Relaxed point defects in AlGaN2 (Pna21)

Each is one defect in a periodic cell, named by the atoms that it adds and removes. Nearby atoms may have rearranged, and its site needn't be the most stable one. Unless it was free, the lattice is the bulk crystal's, which may come from another functional.

One N vacancy (Al16Ga16N31, charge +3), loosely relaxed in r2SCAN:
63
Lattice="-5.4444 -6.2825 5.0919 5.4444 -6.2825 5.0919 -5.4444 6.2825 5.0919" pbc="T T T"
N 0.493 -2.315 1.952
Al -0.638 -1.12 2.699
N -3.141 -2.39 4.433
N -3.174 -5.46 4.499
N 2.247 -5.458 4.515
N -0.478 -3.959 4.506
N -0.42 -0.741 4.461
N -3.207 0.825 4.509
Al 0.456 -5.493 5.092
Al -2.266 -3.918 5.081
Al 3.17 -3.934 5.083
Ga 0.489 -2.387 5.103
Ga -4.973 -2.344 5.077
Ga -2.3 -0.773 5.115
Al -4.997 0.79 5.085
Al -2.312 2.353 5.109
Ga -4.975 3.921 5.08
N 0.476 -8.599 7.042
N -2.234 -7.107 7.048
N 3.186 -7.103 7.048
N 0.428 -5.53 6.981
N -2.302 -3.882 6.979
N 3.138 -3.894 6.981
N -4.956 -2.31 7.045
N 0.479 -2.319 7.042
N -5.001 0.753 6.971
N -2.316 2.402 6.984
N -2.257 -0.826 7.054
Al 2.239 -8.66 7.64
Al -0.408 -7.071 7.639
Ga -0.416 -3.917 7.646
Al -0.481 -0.823 7.594
Al -5.88 -0.742 7.64
Ga -5.893 2.31 7.643
Al -3.17 -8.634 7.654
Ga 2.248 -5.5 7.659
Al -3.17 -2.35 7.655
Ga -3.18 0.787 7.65
Ga -2.82 -5.488 7.777
Ga -6.085 -3.608 7.777
N -3.138 -8.676 9.533
N -0.422 -7.028 9.523
N -8.588 -2.387 9.525
N -3.142 -2.387 9.533
N -0.435 -0.77 9.513
N -5.864 -0.744 9.524
Al 0.461 -11.767 9.612
N -0.485 -10.222 9.592
N -3.2 -5.456 9.625
N -5.927 -3.964 9.621
N -0.481 -3.959 9.597
Ga -2.237 -7.102 10.201
Al -4.994 -5.495 10.208
Al -2.255 -3.89 10.201
Ga -4.958 -2.322 10.192
Ga -7.692 -0.791 10.169
Ga -2.268 -0.774 10.174
N -2.225 -7.113 12.148
N -5.018 -5.53 12.136
N -2.282 -3.876 12.078
Al -3.2 -8.611 12.734
Ga -3.122 -5.495 12.681
Ga -5.946 -3.877 12.68

One N vacancy (Al16Ga16N31, charge -3), loosely relaxed in r2SCAN:
63
Lattice="-5.4444 -6.2825 5.0919 5.4444 -6.2825 5.0919 -5.4444 6.2825 5.0919" pbc="T T T"
N 0.467 -2.299 1.972
Al -0.462 -0.763 2.547
N -3.112 -2.39 4.36
N -0.408 -0.761 4.43
N -3.204 -5.452 4.513
N 2.222 -5.463 4.516
N -0.496 -3.949 4.528
N -3.229 0.806 4.506
Al -5.007 -5.462 5.09
Al 0.429 -5.494 5.092
Al -2.31 -3.892 5.096
Al 3.191 -3.937 5.083
Ga 0.469 -2.355 5.107
Ga -2.267 -0.806 5.091
Al -5.021 0.766 5.081
Al -2.294 2.321 5.123
Ga -4.985 3.923 5.098
Ga -4.971 -2.303 5.279
N 0.464 -8.599 6.991
N -5.035 -5.553 6.97
N 0.376 -5.506 6.974
N 3.11 -3.934 6.963
N -2.39 -3.802 6.988
N -2.121 -0.797 7.028
N -5.074 0.828 6.956
N -2.35 2.374 7.004
N -2.281 -7.101 7.058
N 3.191 -7.102 7.056
N 0.52 -2.32 7.069
Al -3.185 -8.645 7.646
Al 2.242 -8.643 7.597
Al -0.468 -7.077 7.591
Ga -3.222 -5.459 7.635
Ga 2.237 -5.494 7.635
Ga -0.521 -3.89 7.63
Ga -5.812 -3.741 7.615
Al -5.616 -0.93 7.626
Ga -3.24 0.694 7.63
Ga -5.925 2.378 7.649
Al -3.382 -2.172 7.656
Al -0.392 -0.78 7.65
N -0.458 -6.986 9.439
N -0.505 -10.279 9.521
N -3.148 -8.677 9.533
N -8.591 -2.408 9.534
N -0.405 -0.746 9.536
N -3.205 -5.465 9.607
N -0.482 -3.957 9.586
N -3.084 -2.401 9.584
N -5.909 -0.716 9.566
N -5.972 -4.044 9.73
Ga -4.993 -2.379 10.053
Ga -2.219 -7.077 10.187
Al -4.995 -5.517 10.207
Al -2.265 -3.938 10.186
Ga -7.713 -0.781 10.19
Ga -2.259 -0.781 10.183
N -4.939 -5.563 12.088
N -2.303 -3.902 12.071
N -2.123 -7.156 12.152
Al -3.105 -8.664 12.727
Ga -3.104 -5.542 12.737
Ga -5.908 -3.938 12.685

One N vacancy (Al16Ga16N31, charge +1), loosely relaxed in r2SCAN:
63
Lattice="-5.4444 -6.2825 5.0919 5.4444 -6.2825 5.0919 -5.4444 6.2825 5.0919" pbc="T T T"
N 0.491 -2.306 1.957
Al -0.49 -0.868 2.596
N -3.142 -2.383 4.431
N -0.417 -0.744 4.447
N -3.189 -5.452 4.514
N 2.244 -5.455 4.508
N -0.48 -3.958 4.508
N -3.205 0.826 4.51
Al -4.983 -5.478 4.943
Al 0.451 -5.494 5.088
Al -2.267 -3.911 5.09
Al 3.171 -3.928 5.092
Ga 0.475 -2.367 5.103
Ga -4.975 -2.335 5.086
Ga -2.269 -0.776 5.101
Al -4.997 0.789 5.091
Al -2.273 2.355 5.084
Ga -4.97 3.915 5.084
N 0.476 -8.584 7.049
N 0.426 -5.528 6.978
N -2.312 -3.886 6.979
N 3.179 -3.907 6.983
N -4.953 -2.325 7.049
N -5.014 0.746 6.983
N -2.296 2.401 6.977
N -2.267 -7.083 7.054
N 3.213 -7.09 7.052
N 0.492 -2.329 7.063
N -2.23 -0.818 7.059
Al -3.164 -8.635 7.642
Al 2.268 -8.635 7.635
Al -0.456 -7.05 7.636
Ga -3.219 -5.476 7.636
Ga 2.254 -5.492 7.646
Ga -5.87 -3.944 7.635
Ga -0.464 -3.933 7.642
Al -3.164 -2.345 7.64
Al -5.895 -0.788 7.639
Al -0.44 -0.791 7.635
Ga -3.178 0.79 7.638
Ga -5.907 2.348 7.64
N -3.141 -8.677 9.53
N -0.426 -7.023 9.524
N -8.583 -2.391 9.526
N -3.141 -2.383 9.528
N -5.869 -0.746 9.527
N -0.417 -0.746 9.549
N -0.478 -10.231 9.605
N -3.214 -5.454 9.597
N -5.917 -3.972 9.596
N -0.483 -3.961 9.603
Ga -2.259 -7.066 10.177
Al -4.993 -5.493 10.199
Al -2.273 -3.918 10.178
Ga -4.978 -2.349 10.175
Ga -7.699 -0.789 10.183
Ga -2.268 -0.776 10.18
N -2.237 -7.104 12.14
N -5.017 -5.531 12.089
N -2.297 -3.882 12.071
Al -3.15 -8.641 12.73
Ga -3.169 -5.496 12.713
Ga -5.907 -3.911 12.713

One N vacancy (Al16Ga16N31, charge -1), loosely relaxed in r2SCAN:
63
Lattice="-5.4444 -6.2825 5.0919 5.4444 -6.2825 5.0919 -5.4444 6.2825 5.0919" pbc="T T T"
N 0.472 -2.315 1.968
Al -0.461 -0.772 2.555
N -3.089 -2.393 4.366
N -0.423 -0.762 4.45
N -3.198 -5.466 4.501
N 2.26 -5.439 4.514
N -0.48 -3.973 4.498
N -3.224 0.816 4.512
Al -4.997 -5.453 5.106
Al 0.46 -5.5 5.062
Al -2.28 -3.921 5.061
Al 3.214 -3.904 5.114
Ga 0.461 -2.368 5.092
Ga -2.272 -0.797 5.099
Al -5.017 0.785 5.078
Al -2.304 2.335 5.134
Ga -4.988 3.943 5.095
Ga -4.911 -2.183 5.194
N 0.424 -5.511 6.949
N 0.482 -8.59 7.027
N -2.252 -7.11 7.023
N 3.2 -7.101 7.044
N -5.037 -5.529 6.992
N -2.34 -3.886 6.955
N 3.186 -3.889 7.004
N -5.029 0.74 6.98
N -2.313 2.391 7.021
N 0.484 -2.322 7.059
N -2.262 -0.85 7.073
Al -3.177 -8.635 7.644
Al 2.27 -8.637 7.604
Al -0.452 -7.055 7.586
Ga -3.211 -5.504 7.627
Ga 2.274 -5.484 7.635
Ga -0.485 -3.921 7.625
Al -3.301 -2.389 7.599
Al -5.842 -0.893 7.559
Ga -3.19 0.777 7.646
Ga -5.919 2.349 7.63
Al -0.46 -0.8 7.658
Ga -5.803 -3.816 7.774
N -0.473 -6.949 9.429
N -3.148 -8.674 9.532
N -8.594 -2.404 9.531
N -3.153 -2.382 9.511
N -5.847 -0.76 9.484
N -0.421 -0.725 9.541
N -0.439 -10.175 9.631
N -3.227 -5.457 9.597
N -0.491 -3.943 9.592
N -5.976 -4.038 9.759
Ga -5.004 -2.4 10.149
Ga -2.253 -7.06 10.152
Al -5.007 -5.526 10.23
Al -2.288 -3.925 10.159
Ga -7.694 -0.79 10.155
Ga -2.264 -0.779 10.177
N -2.306 -3.903 12.047
N -2.215 -7.139 12.119
N -5.013 -5.557 12.117
Al -3.153 -8.659 12.729
Ga -3.164 -5.519 12.727
Ga -5.891 -3.904 12.753

One N vacancy (Al16Ga16N31, charge +2, atomic moments summing to 0.4 μB), loosely relaxed in r2SCAN:
63
Lattice="-5.4444 -6.2825 5.0919 5.4444 -6.2825 5.0919 -5.4444 6.2825 5.0919" pbc="T T T"
N 0.492 -2.31 1.956
Al -0.548 -0.965 2.638
N -3.142 -2.388 4.433
N -3.178 -5.456 4.506
N 2.246 -5.457 4.511
N -0.479 -3.96 4.508
N -0.419 -0.745 4.459
N -3.206 0.824 4.51
Al -4.985 -5.483 4.715
Al 0.453 -5.494 5.09
Al -2.265 -3.913 5.085
Al 3.168 -3.931 5.088
Ga 0.48 -2.379 5.103
Ga -4.972 -2.338 5.082
Ga -2.283 -0.777 5.106
Al -4.997 0.788 5.09
Al -2.293 2.354 5.096
Ga -4.972 3.915 5.084
N 0.477 -8.589 7.047
N 0.428 -5.529 6.979
N -2.305 -3.882 6.979
N 3.157 -3.9 6.983
N -4.954 -2.315 7.048
N -5.01 0.75 6.979
N -2.305 2.4 6.98
N -2.25 -7.099 7.05
N 3.202 -7.096 7.051
N 0.486 -2.326 7.054
N -2.242 -0.822 7.055
Al -3.167 -8.638 7.648
Al 2.259 -8.646 7.639
Al -0.434 -7.057 7.639
Ga -0.44 -3.929 7.647
Al -3.166 -2.345 7.647
Al -5.891 -0.766 7.64
Al -0.46 -0.809 7.612
Ga -3.18 0.788 7.644
Ga -5.903 2.334 7.643
Ga -3.03 -5.485 7.703
Ga 2.25 -5.497 7.653
Ga -5.971 -3.787 7.705
N -3.14 -8.677 9.532
N -0.424 -7.027 9.525
N -8.587 -2.389 9.527
N -3.142 -2.386 9.53
N -0.43 -0.763 9.529
N -5.867 -0.744 9.526
N -0.484 -10.224 9.599
N -3.207 -5.456 9.616
N -5.922 -3.966 9.617
N -0.481 -3.961 9.602
Ga -2.247 -7.085 10.188
Al -4.995 -5.495 10.205
Al -2.263 -3.905 10.188
Ga -4.969 -2.332 10.184
Ga -7.695 -0.793 10.175
Ga -2.271 -0.776 10.178
N -2.234 -7.107 12.143
N -5.019 -5.53 12.113
N -2.291 -3.881 12.073
Al -3.172 -8.626 12.733
Ga -3.148 -5.495 12.693
Ga -5.925 -3.892 12.693

One N vacancy (Al16Ga16N31, charge -2, atomic moments summing to 0.5 μB), loosely relaxed in r2SCAN:
63
Lattice="-5.4444 -6.2825 5.0919 5.4444 -6.2825 5.0919 -5.4444 6.2825 5.0919" pbc="T T T"
N 0.469 -2.308 1.97
Al -0.462 -0.765 2.55
N -3.095 -2.391 4.357
N -0.415 -0.761 4.439
N -3.201 -5.458 4.508
N 2.239 -5.453 4.509
N -0.488 -3.964 4.514
N -3.227 0.812 4.507
Al -5.002 -5.456 5.1
Al 0.443 -5.501 5.075
Al -2.296 -3.904 5.08
Al 3.2 -3.923 5.097
Ga 0.464 -2.363 5.098
Ga -2.269 -0.8 5.092
Al -5.018 0.772 5.08
Al -2.3 2.329 5.128
Ga -4.988 3.932 5.096
Ga -4.934 -2.244 5.23
N 0.475 -8.593 7.014
N -2.269 -7.099 7.041
N 3.195 -7.101 7.045
N -5.041 -5.529 6.985
N 0.396 -5.508 6.96
N 3.139 -3.916 6.981
N -2.373 -3.83 6.975
N -2.189 -0.814 7.048
N -5.045 0.772 6.969
N -2.326 2.391 7.013
N 0.501 -2.319 7.064
Al -3.181 -8.634 7.645
Al 2.261 -8.642 7.598
Al -0.462 -7.064 7.588
Ga -3.218 -5.474 7.632
Ga 2.251 -5.492 7.633
Ga -0.507 -3.903 7.628
Al -3.356 -2.264 7.622
Al -5.711 -0.951 7.596
Ga -3.208 0.749 7.633
Ga -5.918 2.354 7.639
Ga -5.828 -3.772 7.707
Al -0.427 -0.788 7.654
N -0.463 -6.971 9.433
N -3.149 -8.676 9.533
N -8.594 -2.406 9.531
N -3.123 -2.395 9.547
N -5.879 -0.743 9.533
N -0.414 -0.735 9.539
N -0.471 -10.223 9.58
N -3.215 -5.463 9.603
N -0.486 -3.952 9.59
N -5.975 -4.044 9.744
Ga -5.001 -2.392 10.114
Ga -2.232 -7.07 10.171
Al -5 -5.523 10.219
Al -2.277 -3.932 10.171
Ga -7.704 -0.786 10.171
Ga -2.265 -0.782 10.176
N -2.157 -7.152 12.137
N -4.973 -5.559 12.104
N -2.3 -3.905 12.057
Al -3.128 -8.661 12.726
Ga -3.127 -5.535 12.731
Ga -5.895 -3.92 12.723

One Ga vacancy (Al16Ga15N32, charge -3), relaxed in r2SCAN:
63
Lattice="-5.4444 -6.2825 5.0919 5.4444 -6.2825 5.0919 -5.4444 6.2825 5.0919" pbc="T T T"
N 0.474 -2.319 1.978
Al -0.455 -0.778 2.559
N -2.959 -2.396 4.362
N -0.406 -0.729 4.442
N -3.204 -5.46 4.506
N 2.207 -5.478 4.507
N -0.465 -3.985 4.521
N -3.208 0.827 4.511
Al -5.013 -5.461 5.076
Al 0.439 -5.511 5.097
Al -2.296 -3.895 5.08
Al 3.188 -3.937 5.074
Ga 0.449 -2.355 5.085
Ga -2.302 -0.829 5.079
Al -5.016 0.749 5.081
Al -2.274 2.346 5.091
Ga -4.977 3.924 5.102
N 0.485 -8.598 7.018
N -2.255 -7.116 7.041
N 3.212 -7.093 7.035
N -5.019 -5.546 6.976
N 0.431 -5.536 6.974
N -2.286 -3.899 6.987
N 3.129 -3.894 6.977
N -5.025 0.754 6.983
N -2.315 2.399 6.971
N 0.481 -2.317 7.055
N -2.23 -0.818 7.062
N -4.953 -2.317 7.267
Al -3.172 -8.641 7.644
Ga -3.185 -5.501 7.646
Ga 2.261 -5.502 7.641
Ga -5.882 -3.885 7.58
Ga -0.459 -3.94 7.649
Al -3.196 -2.358 7.621
Al -5.875 -0.818 7.615
Al -0.444 -0.774 7.64
Ga -3.186 0.784 7.639
Al 2.268 -8.637 7.667
Al -0.445 -7.081 7.677
Ga -5.92 2.348 7.655
N -3.163 -8.68 9.529
N -0.514 -6.88 9.463
N -8.588 -2.398 9.522
N -3.103 -2.392 9.539
N -0.397 -0.773 9.528
N -5.895 -0.73 9.538
N -0.584 -10.402 9.552
N -3.228 -5.442 9.602
N -5.948 -3.981 9.601
N -0.464 -3.941 9.61
Ga -4.979 -2.361 10.123
Ga -2.208 -7.077 10.167
Al -5.004 -5.483 10.186
Al -2.262 -3.934 10.176
Ga -7.711 -0.778 10.182
Ga -2.242 -0.775 10.172
N -2.247 -7.108 12.148
N -5.015 -5.534 12.066
N -2.296 -3.902 12.056
Al -3.165 -8.64 12.72
Ga -3.185 -5.499 12.725
Ga -5.897 -3.901 12.8

One Ga vacancy (Al16Ga15N32, charge -2, atomic moments summing to 0.7 μB), loosely relaxed in r2SCAN:
63
Lattice="-5.4444 -6.2825 5.0919 5.4444 -6.2825 5.0919 -5.4444 6.2825 5.0919" pbc="T T T"
N 0.473 -2.319 1.972
Al -0.456 -0.78 2.556
N -2.971 -2.392 4.369
N -0.408 -0.734 4.44
N -3.199 -5.456 4.507
N 2.219 -5.471 4.507
N -0.466 -3.98 4.52
N -3.204 0.824 4.511
Al -4.99 -5.47 5.093
Al 0.442 -5.507 5.096
Al -2.289 -3.9 5.086
Al 3.164 -3.926 5.09
Ga 0.448 -2.354 5.088
Ga -2.29 -0.819 5.086
Al -4.992 0.757 5.098
Al -2.273 2.349 5.09
Ga -4.98 3.924 5.1
N 0.488 -8.602 7.022
N -2.255 -7.113 7.045
N 3.209 -7.095 7.037
N -5.021 -5.542 6.981
N 0.43 -5.536 6.978
N -2.286 -3.897 6.986
N 3.133 -3.893 6.982
N -5.025 0.749 6.988
N -2.314 2.397 6.974
N 0.484 -2.317 7.057
N -2.231 -0.82 7.06
N -4.956 -2.32 7.244
Al -3.176 -8.641 7.639
Al -0.447 -7.085 7.64
Ga -3.186 -5.496 7.643
Ga 2.263 -5.503 7.642
Ga -5.885 -3.889 7.596
Ga -0.459 -3.935 7.642
Al -3.195 -2.359 7.618
Al -5.877 -0.818 7.625
Al -0.447 -0.778 7.635
Ga -3.185 0.779 7.638
Al 2.271 -8.637 7.658
Ga -5.918 2.349 7.653
N -0.586 -10.398 9.535
N -3.163 -8.677 9.526
N -0.521 -6.885 9.458
N -8.591 -2.396 9.526
N -3.107 -2.393 9.535
N -0.405 -0.756 9.526
N -5.888 -0.733 9.542
N -3.218 -5.45 9.602
N -5.943 -3.979 9.606
N -0.469 -3.959 9.605
Ga -4.975 -2.361 10.125
Ga -2.24 -7.081 10.183
Al -5.001 -5.487 10.185
Al -2.267 -3.932 10.179
Ga -7.71 -0.779 10.182
Ga -2.249 -0.78 10.175
N -5.014 -5.535 12.069
N -2.296 -3.9 12.059
N -2.244 -7.108 12.151
Al -3.165 -8.64 12.726
Ga -3.182 -5.497 12.727
Ga -5.899 -3.905 12.753

One Al vacancy (Al15Ga16N32, charge -3), relaxed in r2SCAN:
63
Lattice="-5.4444 -6.2825 5.0919 5.4444 -6.2825 5.0919 -5.4444 6.2825 5.0919" pbc="T T T"
N 0.481 -2.32 1.966
Al -0.437 -0.763 2.536
N -3.003 -5.456 4.442
N -3.139 -2.391 4.427
N 2.227 -5.452 4.512
N -0.455 -3.943 4.514
N -0.453 -0.767 4.454
N -3.205 0.829 4.501
Al 0.439 -5.498 5.083
Al -2.279 -3.947 5.077
Al 3.184 -3.913 5.076
Ga -4.994 -2.407 5.074
Ga 0.458 -2.343 5.097
Ga -2.272 -0.79 5.09
Al -4.992 0.789 5.095
Al -2.279 2.367 5.089
Ga -4.999 3.98 5.082
N 0.493 -8.595 7.044
N 0.42 -5.533 6.976
N -2.282 -3.874 6.98
N 3.13 -3.883 6.978
N -4.955 -2.306 7.048
N 0.493 -2.316 7.044
N -2.258 -0.814 7.038
N -5.028 0.75 6.987
N -2.32 2.391 6.967
N -2.227 -7.115 7.054
N 3.197 -7.105 7.058
N -5.019 -5.532 7.22
Al -3.171 -8.634 7.637
Al 2.275 -8.639 7.63
Al -0.444 -7.077 7.641
Ga -3.212 -5.494 7.602
Ga 2.266 -5.495 7.624
Ga -5.889 -3.949 7.596
Al -3.169 -2.353 7.642
Al -5.896 -0.792 7.64
Ga -3.183 0.789 7.647
Ga -5.917 2.366 7.646
Ga -0.458 -3.911 7.65
Al -0.447 -0.773 7.662
N -0.59 -10.079 9.537
N -3.179 -8.653 9.524
N -0.4 -7.004 9.523
N -8.59 -2.395 9.523
N -3.169 -2.412 9.525
N -0.525 -0.911 9.451
N -5.839 -0.766 9.525
N -3.172 -5.459 9.613
N -0.469 -3.987 9.606
N -5.952 -3.944 9.61
Al -4.996 -5.492 10.121
Ga -2.242 -7.068 10.17
Al -2.263 -3.924 10.176
Ga -4.985 -2.369 10.185
Ga -7.727 -0.752 10.167
Ga -2.216 -0.775 10.17
N -5.024 -5.534 12.032
N -2.232 -7.12 12.127
N -2.294 -3.875 12.057
Al -3.169 -8.631 12.727
Ga -3.205 -5.499 12.776
Ga -5.9 -3.942 12.78

One Al vacancy (Al15Ga16N32, charge -2, atomic moments summing to 0.7 μB), loosely relaxed in r2SCAN:
63
Lattice="-5.4444 -6.2825 5.0919 5.4444 -6.2825 5.0919 -5.4444 6.2825 5.0919" pbc="T T T"
N 0.481 -2.317 1.965
Al -0.439 -0.764 2.533
N -3.023 -5.468 4.45
N -3.139 -2.395 4.43
N -0.444 -0.761 4.448
N 2.223 -5.454 4.511
N -0.464 -3.947 4.513
N -3.205 0.827 4.506
Al 0.434 -5.498 5.087
Al -2.281 -3.945 5.086
Al 3.159 -3.922 5.092
Ga -4.978 -2.397 5.089
Ga 0.458 -2.346 5.093
Ga -2.269 -0.789 5.087
Al -4.991 0.787 5.096
Al -2.277 2.363 5.09
Ga -4.982 3.969 5.09
N 0.493 -8.597 7.049
N 0.423 -5.534 6.979
N -2.282 -3.876 6.982
N 3.132 -3.883 6.983
N 0.491 -2.315 7.045
N -2.255 -0.816 7.04
N -5.027 0.752 6.986
N -2.316 2.393 6.972
N -2.227 -7.113 7.056
N 3.199 -7.105 7.058
N -4.957 -2.306 7.052
N -5.018 -5.522 7.19
Al -3.171 -8.631 7.636
Al 2.277 -8.642 7.633
Al -0.444 -7.075 7.637
Ga -3.205 -5.493 7.602
Ga 2.266 -5.496 7.632
Ga -5.893 -3.94 7.609
Ga -0.456 -3.914 7.644
Al -3.168 -2.355 7.64
Al -5.897 -0.789 7.64
Al -0.446 -0.769 7.628
Ga -3.186 0.789 7.643
Ga -5.916 2.365 7.644
N -0.529 -0.906 9.443
N -0.596 -10.082 9.531
N -3.168 -8.658 9.524
N -0.407 -7.018 9.525
N -8.588 -2.395 9.524
N -3.157 -2.402 9.526
N -5.844 -0.764 9.526
N -3.174 -5.457 9.606
N -0.468 -3.975 9.603
N -5.944 -3.945 9.611
Al -4.991 -5.49 10.125
Ga -2.249 -7.065 10.175
Al -2.264 -3.925 10.178
Ga -4.982 -2.365 10.186
Ga -7.718 -0.765 10.175
Ga -2.242 -0.769 10.181
N -5.018 -5.53 12.034
N -2.233 -7.117 12.13
N -2.295 -3.88 12.059
Al -3.169 -8.63 12.729
Ga -5.9 -3.944 12.748
Ga -3.2 -5.501 12.766

One interstitial N atom (Al16Ga16N33, charge +1, atomic moments summing to 1.5 μB), loosely relaxed in r2SCAN:
65
Lattice="-5.4444 -6.2825 5.0919 5.4444 -6.2825 5.0919 -5.4444 6.2825 5.0919" pbc="T T T"
N 0.497 -2.29 1.967
Al -0.459 -0.779 2.536
N -3.196 -2.283 4.306
N -0.43 -0.734 4.427
N -3.21 -5.432 4.471
N 2.24 -5.429 4.493
N -0.488 -3.94 4.477
N -3.201 0.854 4.488
Al -2.317 -3.838 4.764
Al -4.989 -5.464 5.078
Al 0.45 -5.47 5.075
Al 3.175 -3.907 5.088
Ga -4.995 -2.317 5.056
Ga 0.454 -2.343 5.08
Ga -2.267 -0.748 5.063
Al -4.979 0.79 5.106
Al -2.276 2.383 5.073
Ga -4.955 3.976 5.11
N -2.56 -3.464 6.601
N 0.464 -8.587 7.009
N -2.233 -7.163 7.041
N 3.231 -7.086 7.001
N 0.498 -5.556 6.966
N -5.009 -5.518 6.98
N 3.157 -3.867 6.975
N -5.036 -2.246 7.029
N -2.243 -0.736 7.033
N -5.021 0.772 6.983
N -2.291 2.409 6.96
N 0.485 -2.309 7.053
N -2.014 -4.355 7.338
Al 2.251 -8.582 7.54
Al -3.163 -8.668 7.638
Al -0.439 -7.06 7.622
Ga 2.321 -5.499 7.622
Ga -5.9 -3.893 7.63
Al -0.456 -0.768 7.636
Al -5.938 -0.726 7.638
Ga -3.185 0.852 7.634
Ga -5.897 2.385 7.59
Al -3.312 -2.097 7.655
Ga -3.289 -5.759 7.766
Ga -0.166 -3.957 7.763
N -3.15 -8.663 9.528
N -0.437 -6.992 9.509
N -8.582 -2.359 9.515
N -3.146 -2.37 9.487
N -5.873 -0.717 9.522
N -0.411 -0.723 9.519
N -0.479 -10.218 9.595
N -5.929 -3.944 9.582
N -3.232 -5.476 9.658
N -0.439 -3.933 9.661
Al -2.272 -3.915 10.149
Ga -2.249 -7.074 10.202
Al -5.032 -5.478 10.197
Ga -5.002 -2.338 10.16
Ga -7.705 -0.75 10.172
Ga -2.244 -0.746 10.152
N -2.261 -7.074 12.143
N -5.047 -5.517 12.071
N -2.308 -3.864 12.055
Al -3.15 -8.609 12.724
Ga -3.218 -5.483 12.683
Ga -5.911 -3.903 12.722

One interstitial N atom (Al16Ga16N33, charge +3), loosely relaxed in r2SCAN:
65
Lattice="-5.4444 -6.2825 5.0919 5.4444 -6.2825 5.0919 -5.4444 6.2825 5.0919" pbc="T T T"
N 0.462 -2.322 1.974
Al -0.695 -1.166 2.752
N -3.156 -2.397 4.442
N 2.237 -5.464 4.529
N -0.476 -3.962 4.505
N -0.443 -0.769 4.515
N -3.224 0.82 4.513
Al 0.443 -5.499 5.096
Al -2.265 -3.928 5.06
Al 3.162 -3.934 5.079
Ga -4.991 -2.356 5.086
Ga 0.488 -2.402 5.121
Ga -2.329 -0.777 5.136
Al -5.017 0.785 5.088
Al -2.337 2.349 5.129
Ga -4.994 3.921 5.098
N -4.74 -5.533 6.613
N -2.239 -7.116 7.043
N 0.408 -5.535 6.986
N -2.308 -3.884 6.965
N 3.1 -3.88 6.985
N -5.014 0.75 6.973
N -2.343 2.396 6.995
N 0.46 -8.609 7.051
N 3.143 -7.134 7.058
N -4.981 -2.312 7.059
N 0.461 -2.325 7.054
N -2.282 -0.83 7.065
N -5.608 -5.549 7.354
Al 2.212 -8.686 7.648
Al -0.421 -7.084 7.643
Al -0.501 -0.826 7.597
Al -5.883 -0.74 7.638
Ga -5.897 2.304 7.64
Al -3.194 -8.638 7.66
Ga 2.22 -5.505 7.663
Ga -0.429 -3.918 7.651
Al -3.19 -2.359 7.66
Ga -3.202 0.782 7.665
Ga -2.792 -5.493 7.784
Ga -6.154 -3.536 7.835
N -3.149 -8.68 9.537
N -0.431 -7.038 9.525
N -8.604 -2.388 9.537
N -3.149 -2.391 9.535
N -5.865 -0.752 9.525
N -0.438 -0.77 9.505
N -8.58 0.821 9.502
Al 0.494 -11.774 9.614
N -0.489 -10.236 9.583
N -3.218 -5.463 9.619
N -0.493 -3.959 9.597
N -5.95 -3.949 9.663
Ga -2.248 -7.106 10.198
Al -5.008 -5.501 10.231
Al -2.271 -3.901 10.196
Ga -4.957 -2.317 10.21
Ga -7.694 -0.788 10.153
Ga -2.273 -0.781 10.175
N -2.227 -7.13 12.137
N -5.03 -5.534 12.149
N -2.285 -3.873 12.066
Ga -3.11 -5.503 12.644
Al -3.227 -8.601 12.744
Ga -5.969 -3.884 12.678

One interstitial N atom (Al16Ga16N33, charge -1), relaxed in r2SCAN:
65
Lattice="-5.4444 -6.2825 5.0919 5.4444 -6.2825 5.0919 -5.4444 6.2825 5.0919" pbc="T T T"
N 0.474 -2.326 1.955
Al -0.411 -0.769 2.54
N -3.124 -2.378 4.43
N -0.413 -0.727 4.429
N -3.229 -5.438 4.453
N 2.244 -5.449 4.505
N -0.485 -3.964 4.51
N -3.186 0.841 4.502
Al -4.994 -5.471 5.067
Al 0.453 -5.49 5.11
Al -2.279 -3.937 5.112
Al 3.177 -3.916 5.082
Ga -4.971 -2.334 5.062
Ga 0.442 -2.348 5.1
Ga -2.254 -0.767 5.089
Al -4.99 0.799 5.057
Al -2.284 2.395 5.101
Ga -4.972 3.935 5.067
N -2.008 -7.778 6.87
N -1.963 -6.245 6.897
N -5.045 -5.488 6.971
N 0.563 -5.497 6.982
N 3.173 -3.849 6.96
N -2.292 -3.711 6.976
N -4.957 -2.283 7.033
N 0.471 -2.3 7.044
N -2.227 -0.795 7.044
N -5.021 0.757 6.952
N -2.307 2.274 6.979
N 0.59 -8.599 7.053
N 3.256 -7.091 7.057
Al 2.334 -8.625 7.64
Al -0.411 -7.042 7.581
Ga 2.332 -5.469 7.64
Ga -0.464 -3.95 7.612
Ga -5.916 -3.87 7.635
Al -3.175 -2.267 7.645
Al -5.901 -0.764 7.604
Al -0.448 -0.767 7.635
Ga -3.195 0.745 7.643
Ga -5.911 2.344 7.638
Al -3.215 -8.805 7.661
Ga -3.262 -5.252 7.684
N -3.172 -8.676 9.533
N -0.421 -7.016 9.494
N -8.614 -2.391 9.46
N -3.141 -2.358 9.527
N -5.835 -0.728 9.479
N -0.422 -0.731 9.527
N -0.484 -10.219 9.583
N -3.236 -5.408 9.627
N -0.487 -3.956 9.585
N -5.933 -3.929 9.599
Ga -2.265 -7.042 10.125
Ga -7.675 -0.77 10.138
Al -5.021 -5.467 10.196
Al -2.268 -3.892 10.181
Ga -4.981 -2.324 10.202
Ga -2.252 -0.762 10.195
N -2.247 -7.084 12.104
N -5.035 -5.513 12.069
N -2.273 -3.881 12.062
Al -3.183 -8.62 12.687
Ga -3.198 -5.475 12.696
Ga -5.911 -3.869 12.707
